Relaxed structures: AgIn with Cu on 3 of 10 Ag sites and Sn on 3 of 10 In sites

The cell and atoms relaxed within their starting symmetry. The learned potential PET-MAD chose the sites of any additives.

The crystal (Ag7Cu3In7Sn3), relaxed in r2SCAN:
20
Lattice="7.0415 0.0999 0.32 -2.772 6.585 0.4818 -1.1968 0.0067 8.7887" pbc="T T T"
Ag 2.643 0.98 0.58
Ag -0.18 0.836 0.747
In 3.972 3.368 0.947
Ag 2.148 5.525 0.873
In -0.576 4.802 1.009
In 4.43 0.408 2.796
Ag -1.074 2.738 2.887
Ag 1.515 3.948 3.134
In 1.294 0.921 3.175
Ag 4.102 5.196 3.218
In 3.494 3.078 5.076
Sn -0.84 4.627 5.073
Cu 3.104 0.377 5.192
Ag 5.734 0.92 5.283
Cu 0.809 2.498 5.306
Sn 0.855 0.116 6.676
In 1.979 5.046 6.947
Cu -2.585 4.002 7.183
In 3.886 1.358 7.64
Sn -0.167 2.943 7.855
